Relaxed structures: amorphous SiO2/HfO2 with an oxide layer of 75% B and 25% Ta

Each slab has the added oxide between SiO2 below and HfO2 above. Learned potentials melted, quenched and relaxed it. DFT then relaxed only its middle, for up to 12 steps.

A slab (B6Hf24O110Si24Ta2), relaxed in r2SCAN:
166
Lattice="10.5 0 0 0 10.5 0 0 0 29" pbc="T T F"
O 6.755 5.609 5.31
O 3.919 6.022 5.3
O 9.316 6.219 5.317
O 10.026 8.776 5.316
O 8.464 3.611 5.484
O 1.366 6.71 5.483
O 8.96 0.891 5.699
Si 8.218 5.173 5.883
Si 10.4 7.28 5.884
O 2.693 2.35 5.997
Si 5.292 5.45 5.983
O 5.055 3.831 6.051
O 0.951 0.298 6.164
Si 9.948 10.167 6.167
Si 2.692 6.386 6.334
Si 8.991 2.382 6.403
O 4.995 1.237 6.691
Si 4.161 2.634 6.669
O 0.071 2.704 6.676
Si 1.38 1.749 6.762
O 3.12 7.67 7.228
O 5.299 9.043 7.303
O 2.547 5.173 7.427
O 5.401 6.365 7.35
O 8.339 5.241 7.502
O 10.437 7.407 7.515
O 9.418 9.768 7.665
Si 5.199 0.071 7.817
O 8.08 2.36 7.757
Si 4.609 7.704 7.885
O 3.86 3.095 8.191
O 1.715 1.569 8.326
O 6.625 0.3 8.525
Si 9.597 8.398 8.515
O 3.906 0.121 8.796
Si 3.162 4.442 8.755
O 8.208 7.57 8.784
Si 8.342 5.941 8.943
Si 7.348 1.674 9.003
Si 2.516 0.676 9.396
O 6.315 2.805 9.485
O 4.511 7.684 9.518
O 9.623 5.391 9.742
O 1.914 4.495 9.777
O 4.434 4.685 9.82
O 7.027 5.593 9.79
O 1.755 9.827 9.802
O 10.078 8.677 10.035
O 8.355 1.312 10.191
Si 5.39 3.551 10.557
O 2.425 1.603 10.701
Si 0.589 9.608 10.898
Si 4.321 7.335 11.107
O 9.733 3.262 11.336
Si 9.686 4.896 11.289
Si 2.066 5.051 11.312
O 3.072 6.306 11.321
O 10.454 0.532 11.378
Si 9.308 1.689 11.429
O 4.667 2.387 11.4
Si 6.869 5.686 11.4
O 5.779 6.856 11.714
O 6.178 4.284 11.77
Si 3.156 2.329 11.925
O 0.592 5.444 11.868
O 8.39 5.619 12.021
O 3.81 8.566 12.049
O 2.608 3.824 12.209
O 1.171 8.84 12.194
O 8.569 1.585 12.848
Si 2.518 8.549 13.081
O 3.035 1.496 13.268
O 6.878 0.308 13.823
B 8.19 0.738 13.841
O 2.428 7.188 13.95
B 2.256 0.673 14.05
O 2.689 9.835 14.105
O 6.299 8.578 14.352
O 1.147 1.123 14.669
B 6.451 9.87 14.688
O 8.985 0.383 14.866
O 3.503 4.319 15.16
B 5.698 7.753 15.281
O 4.339 7.954 15.542
Hf 2.991 6.233 15.628
O 3.62 1.188 15.838
Hf 10.192 1.589 15.929
O 6.184 2.928 15.88
O 8.628 2.92 15.95
O 6.413 6.853 15.985
O 6.001 10.188 15.996
Ta 4.288 2.901 16.073
B 7.429 2.461 16.301
O 1.353 6.211 16.591
O 1.839 9.257 16.566
Hf 3.724 9.762 16.621
O 0.94 2.931 16.926
B 6.235 0.573 17.059
O 7.382 1.319 17.148
O 4.11 5.817 17.457
O 10.13 0.761 17.805
O 3.943 3.148 17.843
O 5.172 0.704 17.856
Hf 5.895 6.715 17.893
O 9.994 8.169 18.037
O 4.809 8.459 17.99
Hf 0.902 9.647 18.262
O 9.842 4.728 18.408
Hf 0.601 6.43 18.401
O 2.878 10.201 18.621
Ta 0.977 3.314 18.727
O 6.221 4.864 18.743
O 2.004 4.9 19.095
O 7.567 6.892 19.084
O 1.856 7.882 19.148
Hf 4.178 4.691 19.3
O 2.195 2.095 19.418
O 7.721 10.027 19.413
Hf 8.795 1.173 19.544
Hf 4.019 1.295 19.532
O 7.79 2.878 19.549
Hf 8.207 4.788 19.613
Hf 3.713 8.427 19.669
Hf 8.775 8.366 19.684
O 4.683 6.613 19.999
O 10.26 2.738 20.08
O 10.266 9.978 20.091
O 4.869 2.994 20.175
O 9.96 6.576 20.174
O 4.796 10.041 20.23
O 3.648 1.253 21.752
O 8.899 1.258 21.75
O 3.652 4.753 21.753
O 8.902 4.759 21.752
O 3.654 8.259 21.755
O 8.905 8.251 21.753
O 0.923 1.252 21.946
O 6.173 1.254 21.949
O 0.927 4.753 21.948
O 6.177 4.754 21.947
O 0.932 8.252 21.947
O 6.179 8.252 21.948
Hf 5.059 3.004 22.236
Hf 10.309 3.003 22.233
Hf 5.063 6.503 22.237
Hf 10.311 6.504 22.237
Hf 5.06 10.002 22.237
Hf 10.312 10.001 22.233
Hf 2.394 1.252 23.335
Hf 7.644 1.254 23.334
Hf 2.395 4.751 23.337
Hf 7.646 4.754 23.336
Hf 2.398 8.252 23.338
Hf 7.648 8.252 23.337
O 3.686 3.003 23.705
O 8.936 3.006 23.702
O 3.689 6.501 23.706
O 8.94 6.503 23.708
O 3.689 10.004 23.71
O 8.938 10.005 23.701
O 1.245 3.001 23.762
O 6.496 3.005 23.764
O 1.248 6.503 23.766
O 6.499 6.503 23.765
O 1.247 10.001 23.762
O 6.498 10.002 23.763

A slab (B6Hf24O110Si24Ta2), relaxed in r2SCAN:
166
Lattice="10.5 0 0 0 10.5 0 0 0 29" pbc="T T F"
O 10.09 9.16 5.227
O 9.346 1.275 5.311
O 10.116 6.56 5.297
O 9.196 4.045 5.443
O 2.081 8.043 5.537
Si 0.441 7.893 5.808
O 7.469 5.895 5.977
Si 9.2 10.285 6.003
Si 9.087 5.543 6.088
O 4.703 9.292 6.127
O 7.614 9.796 6.099
Si 9.341 2.633 6.232
O 5.853 1.203 6.293
O 4.55 5.86 6.284
Si 3.198 8.731 6.609
Si 6.062 10.117 6.638
O 5.995 3.833 6.754
Si 6.083 5.442 6.75
O 0.166 2.857 7.134
Si 6.465 2.39 7.236
O 8.076 2.392 7.212
O 2.293 9.936 7.203
O 0.282 7.858 7.45
O 10.027 10.475 7.408
Si 3.392 6.002 7.485
O 1.754 5.787 7.551
O 9.614 5.577 7.665
O 3.493 7.612 7.761
Si 1.002 10.329 8.103
O 6.267 6.156 8.193
Si 0.398 6.431 8.26
O 6.15 9.936 8.255
O 3.85 4.76 8.455
O 1.461 1.271 8.684
Si 0.568 2.601 8.676
O 6.029 2.026 8.754
O 1.605 3.692 9.315
Si 6.436 0.588 9.394
O 0.98 9.42 9.423
Si 7.036 5.472 9.54
O 7.296 3.858 9.592
O 9.779 2.768 9.652
O 7.945 1.029 9.81
Si 2.966 4.383 9.841
O 0.231 6.91 9.766
O 8.575 5.86 9.868
Si 8.257 2.612 10.174
O 2.568 5.812 10.51
O 5.674 0.213 10.731
O 6.261 6.128 10.819
O 3.157 10.209 10.793
Si 9.584 6.554 10.899
Si 1.668 9.607 10.857
O 3.68 3.555 11.053
O 1.8 8.154 11.514
O 0.729 0.126 11.7
Si 4.425 0.051 11.724
Si 1.728 6.566 11.656
O 8.042 2.681 11.789
O 8.488 7.422 11.761
O 0.204 5.983 11.943
Si 7.188 6.474 12.133
O 4.145 1.421 12.525
Si 4.14 3.037 12.558
O 7.838 5.087 12.647
O 4.821 9.359 12.745
O 5.677 3.535 12.775
B 10.496 10.407 12.827
Si 7.292 3.589 12.906
O 2.493 6.319 13.071
O 6.275 7.067 13.286
O 0.016 9.102 13.329
O 9.84 0.907 13.427
O 3.182 3.485 13.818
B 2.019 6.581 14.284
Si 4.718 9.065 14.335
O 7.781 3.186 14.419
B 5.626 6.615 14.417
B 0.651 8.923 14.505
O 0.443 3.188 14.793
O 4.645 7.499 14.815
O 1.199 7.612 14.767
O 3.426 9.812 14.843
Hf 9.255 1.878 15.001
O 5.926 5.482 15.081
O 6.021 9.715 15.125
O 8.024 8.331 15.234
B 7.437 9.536 15.23
O 2.237 5.706 15.316
O 7.951 0.3 15.443
Ta 2.076 3.522 15.447
O 0.813 9.887 15.406
O 5.52 2.231 15.815
O 2.483 1.914 16.225
O 9.884 6.104 16.226
Hf 6.434 3.994 16.322
Hf 2.457 10.314 16.478
Hf 6.183 0.778 16.831
Ta 1.069 6.598 16.779
O 9.912 1.72 16.864
Hf 8.425 7.4 16.998
O 7.703 2.417 17.133
O 1.543 4.58 17.234
O 2.224 8.217 17.216
O 7.601 5.404 17.509
O 10.207 8.175 17.513
O 4.374 10.282 17.489
O 4.941 4.112 17.631
O 7.379 9.281 17.567
B 8.82 1.701 17.662
O 1.31 10.466 18.192
O 8.618 0.914 18.744
O 5.698 1.55 18.794
O 1.145 6.519 18.793
Hf 1.144 8.559 19.011
O 0.642 2.644 19.119
O 8.214 7.371 19.144
Hf 1.181 4.516 19.271
Hf 4.737 3.301 19.359
Hf 8.136 9.565 19.353
Hf 7.99 5.434 19.541
Hf 4.57 10.486 19.504
O 3.309 1.633 19.702
Hf 1.422 1.082 19.787
O 2.989 4.214 20.028
O 9.735 4.636 19.956
O 2.795 9.457 20.043
O 6.407 4.243 20.054
O 10.104 9.404 20.071
O 6.273 9.544 20.099
O 1.14 0.316 21.721
O 4.651 0.311 21.726
O 8.151 0.316 21.723
O 1.135 5.564 21.718
O 4.651 5.561 21.72
O 8.139 5.566 21.721
O 1.14 3.04 21.912
O 4.643 3.035 21.91
O 8.141 3.039 21.914
O 1.146 8.29 21.908
O 4.648 8.288 21.913
O 8.147 8.289 21.919
Hf 2.892 4.154 22.2
Hf 6.392 4.158 22.204
Hf 9.889 4.159 22.202
Hf 2.897 9.406 22.205
Hf 6.399 9.406 22.207
Hf 9.896 9.411 22.205
Hf 1.141 1.573 23.303
Hf 4.644 1.573 23.305
Hf 8.143 1.573 23.305
Hf 1.143 6.824 23.299
Hf 4.645 6.82 23.302
Hf 8.145 6.821 23.306
O 2.893 0.282 23.672
O 6.4 0.283 23.676
O 9.896 0.282 23.679
O 2.892 2.723 23.73
O 6.389 2.724 23.734
O 9.891 2.725 23.732
O 2.893 5.531 23.664
O 6.394 5.531 23.678
O 9.89 5.532 23.674
O 2.893 7.971 23.73
O 6.394 7.973 23.735
O 9.899 7.974 23.732

A slab (B6Hf24O110Si24Ta2), relaxed in r2SCAN:
166
Lattice="10.5 0 0 0 10.5 0 0 0 29" pbc="T T F"
O 8.869 8.301 5.297
O 10.175 5.834 5.418
O 6.502 7.397 5.544
O 6.655 10.052 5.547
O 0.759 0.532 5.555
O 0.396 3.266 5.6
O 6.299 2.237 5.684
O 8.28 4 5.699
O 0.887 8.255 5.859
Si 7.415 8.677 5.941
Si 10.03 7.358 5.985
Si 9.808 4.388 6.093
O 5.803 4.938 6.096
Si 6.811 3.659 6.29
Si 0.844 1.93 6.405
Si 6.358 0.833 6.528
Si 0.954 9.727 6.54
Si 6.037 6.415 6.74
O 2.39 1.992 6.968
O 4.859 0.7 7.244
O 2.43 9.941 7.208
O 7.738 0.859 7.427
O 4.779 7.23 7.381
O 9.678 7.114 7.548
O 10.222 1.77 7.605
O 7.6 8.695 7.584
O 10.159 9.803 7.562
Si 3.263 0.778 7.679
O 9.866 4.404 7.708
O 6.827 3.411 7.887
O 7.197 6.24 7.898
Si 9.21 0.554 8.074
Si 8.287 7.394 8.316
O 2.878 5.903 8.449
O 4.265 3.652 8.706
Si 3.914 7.117 8.725
Si 10.436 3.469 8.875
O 1.536 3.694 8.962
Si 5.839 3.398 9.158
Si 2.938 4.47 9.216
O 3.124 0.92 9.278
O 3.046 8.338 9.317
O 8.948 0.288 9.625
O 5.917 1.943 9.847
O 8.591 7.563 9.843
O 9.559 2.954 9.994
O 4.865 6.628 9.968
O 6.424 4.371 10.323
O 0.692 7.962 10.458
O 3.194 4.763 10.8
Si 2.241 8.317 10.768
Si 2.836 0.802 10.879
Si 9.681 7.785 11.063
Si 8.654 0.166 11.226
O 1.642 1.847 11.24
Si 4.096 6.043 11.295
O 2.354 9.826 11.314
Si 5.82 1.487 11.388
O 7.069 0.485 11.618
O 4.302 0.981 11.62
O 9.601 6.318 11.724
O 3.059 7.234 11.723
O 9.027 9.154 11.676
Si 6.435 4.403 11.941
O 9.57 1.212 12.008
Si 0.319 2.224 12.182
O 10.385 3.79 12.253
O 5.234 5.465 12.336
O 5.922 2.846 12.442
O 7.849 4.66 12.648
Si 9.471 5.041 12.701
O 0.525 8.167 13.177
O 0.804 1.859 13.687
O 3.071 2.614 13.782
O 10.053 5.503 14.148
B 2.042 1.841 14.221
O 8.549 7.591 14.338
Hf 4.908 2.594 14.6
Ta 0.239 7.259 14.629
O 5.274 0.75 14.811
B 7.676 8.197 14.987
O 2.085 6.913 15.126
O 2.213 0.917 15.263
O 4.455 6.423 15.444
B 3.327 7.273 15.558
O 6.774 8.81 15.625
O 6.169 3.484 15.799
O 10.266 8.389 16.126
O 3.545 8.463 16.209
B 3.035 1.242 16.271
O 3.567 2.541 16.324
Hf 5.417 10.112 16.446
B 4.739 5.82 16.64
O 3.557 0.346 17.178
O 3.66 5.406 17.396
O 5.907 5.732 17.356
O 6.032 1.046 17.61
O 8.468 2.384 17.744
Hf 6.769 3.544 17.691
O 8.599 10.207 17.678
O 1.146 2.381 17.787
O 1.195 10.181 17.832
O 1.175 4.873 17.923
O 8.412 4.876 17.863
Ta 10.054 9.071 17.88
Hf 2.842 3.559 18.019
Hf 2.895 8.921 18.182
O 5.135 8.998 18.222
Hf 10.034 3.591 18.322
O 1.175 7.809 18.403
O 4.895 3.381 18.532
O 9.131 7.669 18.75
B 6.084 8.754 19.189
Hf 8.331 0.957 19.279
Hf 4.832 5.82 19.267
O 3.377 7.261 19.334
Hf 1.278 0.998 19.379
Hf 4.972 1.421 19.376
Hf 8.177 6.141 19.416
Hf 1.501 6.16 19.408
O 3.006 2.13 19.495
O 6.394 7.452 19.494
O 10.027 2.176 19.749
O 6.756 2.152 19.773
O 3.04 4.793 19.841
O 6.588 4.871 19.836
O 6.619 9.881 19.81
O 3.002 10.101 19.813
O 10.081 10.088 19.808
O 10.056 5.068 19.861
O 4.829 0.746 21.487
O 8.334 0.749 21.491
O 1.325 0.75 21.488
O 1.329 6.001 21.5
O 4.831 5.996 21.496
O 8.337 5.998 21.495
O 1.333 3.474 21.695
O 4.829 3.469 21.685
O 8.334 3.472 21.69
O 1.333 8.721 21.687
O 4.834 8.719 21.681
O 8.337 8.721 21.685
Hf 3.082 4.588 21.983
Hf 6.582 4.587 21.976
Hf 10.083 4.59 21.984
Hf 3.084 9.836 21.967
Hf 6.585 9.836 21.97
Hf 10.085 9.84 21.973
Hf 1.331 1.998 23.077
Hf 4.83 1.998 23.073
Hf 8.332 2.001 23.077
Hf 1.334 7.254 23.082
Hf 4.835 7.252 23.077
Hf 8.336 7.252 23.078
O 3.079 0.705 23.438
O 6.581 0.705 23.443
O 10.081 0.708 23.448
O 6.586 5.957 23.448
O 3.083 3.147 23.51
O 6.578 3.147 23.5
O 10.081 3.149 23.509
O 3.084 5.959 23.453
O 10.083 5.96 23.457
O 3.087 8.402 23.501
O 6.585 8.399 23.499
O 10.085 8.403 23.505

A slab (B6Hf24O110Si24Ta2), relaxed in r2SCAN:
166
Lattice="10.5 0 0 0 10.5 0 0 0 29" pbc="T T F"
O 4.819 0.511 5.359
O 2.461 5.691 5.522
O 5.513 8.206 5.51
O 1.726 8.403 5.625
O 7.354 10.024 5.626
O 10.147 10.12 5.599
O 2.208 0.648 5.686
O 3.628 3.132 5.713
O 5.112 5.533 5.699
O 7.657 6.452 5.664
O 10.402 6.494 5.892
Si 3.611 1.467 6.035
Si 5.764 9.775 5.954
Si 3.704 4.766 6.125
Si 6.106 6.777 6.102
Si 1.202 9.896 6.105
Si 1.471 6.856 6.16
Si 8.765 9.824 6.443
Si 8.962 6.721 6.634
O 8.879 8.307 7.039
O 8.666 0.412 7.633
O 3.866 1.414 7.636
O 5.441 9.821 7.561
O 3.632 4.993 7.746
O 6.324 6.992 7.708
O 1.096 9.805 7.709
O 8.414 3.063 7.78
O 1.766 6.825 7.769
O 8.94 5.704 7.914
Si 7.987 1.631 8.43
Si 5.03 0.634 8.452
O 6.371 1.542 8.502
Si 3.048 6.274 8.59
Si 8.961 4.293 8.71
O 4.09 7.516 8.789
O 0.04 3.918 9.071
Si 5.674 7.319 9.165
Si 0.928 10.169 9.239
O 0.924 1.29 9.341
O 4.449 0.297 9.889
Si 0.891 2.806 9.931
O 10.039 9.605 9.876
O 8.55 1.595 9.96
O 7.877 4.379 9.955
O 2.444 5.773 9.966
O 2.058 9.33 10.045
O 2.453 3.159 10.114
O 6.275 8.517 10.11
O 5.903 6.077 10.169
O 5.153 3.689 10.411
Si 6.443 4.664 10.71
Si 3.712 3.373 11.12
O 0.042 2.788 11.321
Si 9.189 1.889 11.427
Si 4.418 0.417 11.504
Si 9.822 9.556 11.479
Si 2.31 5.908 11.555
Si 2.2 8.89 11.612
Si 6.704 8.927 11.636
O 8.363 8.872 11.725
O 3.981 1.945 11.849
O 0.713 5.912 11.922
O 2.826 7.414 11.894
O 5.896 10.318 11.954
O 9.693 0.521 12.104
O 3.222 4.635 12.09
O 3.258 9.991 12.147
O 0.651 8.905 12.179
O 6.686 4.638 12.328
O 8.102 2.53 12.369
O 6.504 7.934 12.932
B 0.035 5.79 13.109
Si 7.126 3.385 13.317
O 9.355 6.442 13.375
O 5.858 2.413 13.629
O 0.663 4.984 14.01
Ta 8.047 7.652 14.083
O 3.568 8.658 14.446
B 4.791 2.406 14.477
O 3.946 1.373 14.618
O 8.993 9.161 14.575
O 7.858 3.752 14.684
O 3.578 6.329 14.927
O 8.957 0.96 15.112
O 4.597 3.572 15.215
B 0.68 4.413 15.228
B 4.006 7.641 15.193
B 9.618 10.27 15.221
O 7.303 7.112 15.609
Hf 4.098 10.192 15.644
O 1.889 3.868 15.652
O 0.27 10.1 15.89
Ta 3.553 4.868 16.041
Hf 8.835 2.632 16.098
O 10.17 4.303 16.117
O 5.874 0.041 16.228
O 4.801 7.905 16.277
O 10.376 2.018 17.277
O 3.019 10.044 17.265
O 4.895 5.241 17.361
O 7.453 2.328 17.467
O 2.385 5.277 17.614
Hf 6.238 7.253 17.627
Hf 0.966 0.243 17.683
O 7.388 5.543 17.8
O 7.183 8.99 17.841
O 2.278 2.016 17.857
Hf 1.01 3.632 17.884
O 5.053 2.157 18.015
Hf 6.337 0.546 18.082
Hf 6.231 3.829 18.293
O 1.388 8.63 18.278
O 9.907 10.237 18.735
O 10.098 4.446 18.91
O 4.511 7.359 18.959
B 0.857 7.669 19.067
O 10.032 7.362 19.222
Hf 3.293 9.112 19.209
O 4.699 0.04 19.252
Hf 3.539 1.977 19.379
Hf 3.476 5.515 19.366
Hf 8.655 5.591 19.438
Hf 8.524 9.094 19.412
O 4.676 3.955 19.631
O 2.143 3.777 19.742
O 7.35 0.185 19.816
O 2.149 0.287 19.775
O 1.916 7.083 19.823
O 7.374 7.274 19.772
O 7.382 3.992 19.854
O 3.281 2.029 21.469
O 8.534 2.03 21.487
O 3.277 5.528 21.468
O 8.529 5.533 21.486
O 3.283 9.042 21.47
O 8.538 9.039 21.487
O 0.752 2.03 21.673
O 6.008 2.032 21.679
O 0.749 5.529 21.67
O 6.003 5.533 21.673
O 0.754 9.031 21.675
O 6.009 9.034 21.678
Hf 1.869 0.281 21.955
Hf 7.123 0.283 21.972
Hf 1.865 3.779 21.953
Hf 7.119 3.782 21.969
Hf 1.864 7.28 21.951
Hf 7.118 7.283 21.97
Hf 4.528 2.031 23.06
Hf 9.786 2.027 23.07
Hf 4.527 5.531 23.057
Hf 9.783 5.528 23.069
Hf 4.531 9.034 23.058
Hf 9.788 9.03 23.07
O 3.238 0.286 23.43
O 8.492 0.282 23.448
O 3.234 3.783 23.426
O 8.488 3.781 23.443
O 3.235 7.284 23.42
O 8.489 7.282 23.443
O 0.435 0.279 23.49
O 5.678 0.281 23.492
O 0.431 3.778 23.487
O 5.674 3.784 23.487
O 0.431 7.276 23.485
O 5.673 7.282 23.488

A slab (B6Hf24O110Si24Ta2), relaxed in r2SCAN:
166
Lattice="10.5 0 0 0 10.5 0 0 0 29" pbc="T T F"
O 3.032 5.545 5.288
O 1.016 7.548 5.322
O 3.666 2.724 5.364
O 10.329 9.98 5.513
O 8.821 7.913 5.589
O 4.324 0.111 5.749
O 6.169 8.656 5.713
O 1.853 0.997 5.896
O 9.912 2.078 6.009
O 6.963 6.157 5.952
Si 2.386 6.914 5.97
O 3.54 8.05 5.95
Si 10.304 8.427 5.991
Si 3.625 4.202 6.054
Si 3.38 1.358 6.216
Si 0.332 0.782 6.331
Si 7.364 7.682 6.256
Si 4.714 9.126 6.294
O 7.902 3.769 6.441
O 5.187 4.408 6.421
O 10.488 4.592 6.733
Si 6.7 4.818 6.798
Si 9.413 3.357 6.876
O 2.556 3.998 7.277
O 1.871 6.428 7.453
O 10.494 8.426 7.621
Si 1.29 4.928 7.689
O 3.558 1.579 7.823
O 0.295 0.471 7.935
O 7.48 7.823 7.856
O 4.841 9.188 7.895
O 9.469 2.91 8.437
O 6.757 5.049 8.41
Si 10.331 9.633 8.71
O 4.723 3.605 9.037
O 8.769 9.79 9.115
Si 4.136 2.071 9.225
O 1.02 4.734 9.247
Si 7.714 8.551 9.297
Si 4.936 9.738 9.423
O 5.165 0.853 9.582
Si 6.145 4.197 9.608
Si 8.862 3.53 9.806
O 8.764 5.156 9.782
O 0.869 9.254 9.902
O 7.3 3.085 10.04
O 6.306 9.031 9.951
O 3.556 9.377 10.229
O 3.051 2.176 10.432
O 8.503 7.63 10.361
Si 0.636 4.59 10.803
O 5.899 5.253 10.791
O 10.04 3.342 10.937
Si 2.106 9.142 10.946
Si 8.939 6.232 10.984
O 0.002 5.974 11.379
O 1.965 4.28 11.641
O 2.149 7.719 11.743
Si 3.017 3.06 11.792
O 4.475 3.626 12.147
O 1.743 10.275 12.079
Si 5.216 5.056 12.24
O 8.062 5.973 12.287
O 4.188 6.25 12.449
Si 2.999 7.155 13.022
O 2.546 2.214 13.056
B 7.577 5.438 13.437
Si 0.903 10.311 13.441
O 6.286 4.994 13.451
O 9.902 9.685 13.483
O 3.63 8.426 13.774
B 1.616 2.298 14.031
O 2.169 6.237 14.127
O 0.823 1.217 14.223
O 9.741 7.224 14.253
O 8.359 5.312 14.541
O 1.421 9.105 14.521
O 1.404 3.409 14.799
B 9.498 6.006 14.824
Si 10.216 8.672 14.751
B 3.045 9.023 14.9
O 4.651 2.409 15.116
O 3.422 10.364 15.145
Ta 1.819 5.056 15.585
B 4.813 3.638 15.733
O 10.426 5.469 15.656
O 3.638 4.421 15.866
O 3.139 8.225 16.089
Ta 4.632 0.834 16.2
O 9.82 9.046 16.201
O 5.981 3.948 16.303
O 5.609 8.044 16.346
O 6.297 0.195 16.354
B 4.356 7.741 16.635
O 1.584 5.045 17.557
O 4.14 2.017 17.684
O 3.974 7.143 17.811
O 8.131 7.799 17.91
Hf 6.556 9.084 17.888
O 4.399 10.011 17.938
O 8.183 2.518 17.963
O 1.061 2.57 18.046
O 1.039 7.661 17.996
O 8.212 5.038 18.102
O 1.146 10.209 18.076
O 8.217 10.282 18.067
Hf 6.556 3.829 18.206
Hf 9.856 8.937 18.251
Hf 2.882 3.578 18.432
Hf 9.816 3.585 18.388
O 4.622 4.599 18.406
Hf 2.66 8.822 18.392
O 6.145 7.525 19.36
Hf 4.554 0.937 19.533
Hf 8.036 1.1 19.512
O 6.193 2.222 19.479
Hf 1.083 6.342 19.54
Hf 7.992 6.494 19.483
Hf 1.063 1.071 19.554
Hf 4.568 6.245 19.565
O 9.801 2.214 19.836
O 9.809 7.438 19.778
O 2.875 2.187 19.872
O 10.081 4.868 19.905
O 2.796 7.48 19.92
O 6.31 10.204 19.863
O 2.682 4.914 19.985
O 6.434 5.045 20.002
O 2.84 10.163 20.004
O 9.877 10.2 19.991
O 4.592 0.844 21.648
O 4.591 6.089 21.649
O 1.085 0.842 21.653
O 8.095 0.838 21.657
O 1.082 6.089 21.653
O 8.087 6.088 21.653
O 1.086 3.564 21.842
O 4.589 3.567 21.842
O 8.086 3.56 21.842
O 1.09 8.817 21.845
O 4.594 8.819 21.833
O 8.096 8.814 21.844
Hf 2.836 4.685 22.135
Hf 6.34 4.685 22.136
Hf 9.835 4.684 22.135
Hf 2.843 9.936 22.131
Hf 6.346 9.936 22.131
Hf 9.843 9.937 22.142
Hf 1.088 2.1 23.234
Hf 4.59 2.102 23.231
Hf 8.088 2.1 23.238
Hf 8.089 7.349 23.235
Hf 1.087 7.351 23.233
Hf 4.59 7.354 23.226
O 2.844 0.812 23.599
O 6.34 0.813 23.601
O 9.843 0.811 23.614
O 2.837 6.064 23.599
O 6.34 6.063 23.605
O 9.837 6.06 23.605
O 2.837 3.253 23.662
O 6.338 3.254 23.666
O 9.836 3.252 23.662
O 2.843 8.503 23.656
O 6.338 8.504 23.657
O 9.84 8.502 23.669
